Relaxed structures: Fm-3m K2PtCl6(111) on Fm-3m HfO2(111)

1 cell of K2PtCl6(111) on 4 of HfO2(111), with [01-1] along [10-1]; the film is strained by +4.3% and +4.3% in the plane and −2.9% along its normal. The learned potential PET-MAD placed the film on the substrate, for up to three pairs of terminations. DFT then relaxed up to 6 Å on each side of the interface, with the rest of the substrate held and the rest of the film rigid, and the same atoms of each slab alone.

The strained slab of Fm-3m K2PtCl6(111) alone (24 Cl, 8 K and 4 Pt atoms), relaxed in r2SCAN+rVV10:
36
Lattice="7.1247 0 0 -3.5624 6.1702 0 0 0 32" pbc="T T F"
Cl 0.212 0.127 6.535
Cl 5.151 3.247 6.533
Cl -0.02 5.965 6.532
K 1.783 3.109 6.832
Pt -1.781 5.169 7.837
Cl 1.972 0.897 9.191
K 5.34 1.055 9.169
Cl -0.23 4.056 9.189
Cl 3.606 4.384 9.191
Cl -0.08 1.955 11.975
Cl 3.701 2.085 11.983
K -1.783 5.169 11.952
Cl 1.701 5.294 11.976
Pt 5.339 1.054 13.293
Cl 6.974 0.018 14.601
Cl 3.635 0.153 14.612
Cl -1.707 2.987 14.607
K 1.777 3.111 14.631
K 5.342 1.055 17.368
Cl 1.701 1.181 17.393
Cl 3.482 4.012 17.392
Cl 0.139 4.142 17.399
Pt 1.777 3.111 18.709
Cl 3.412 2.075 20.018
Cl 0.072 2.21 20.028
Cl 1.855 5.044 20.023
K -1.785 5.167 20.047
Cl 0.221 0.105 22.816
K 1.779 3.108 22.793
Cl 5.158 3.27 22.814
Cl -0.052 5.965 22.811
Pt -1.785 5.17 24.169
K 5.345 1.051 25.175
Cl 1.953 0.929 25.477
Cl -0.201 4.051 25.472
Cl 3.585 4.356 25.478
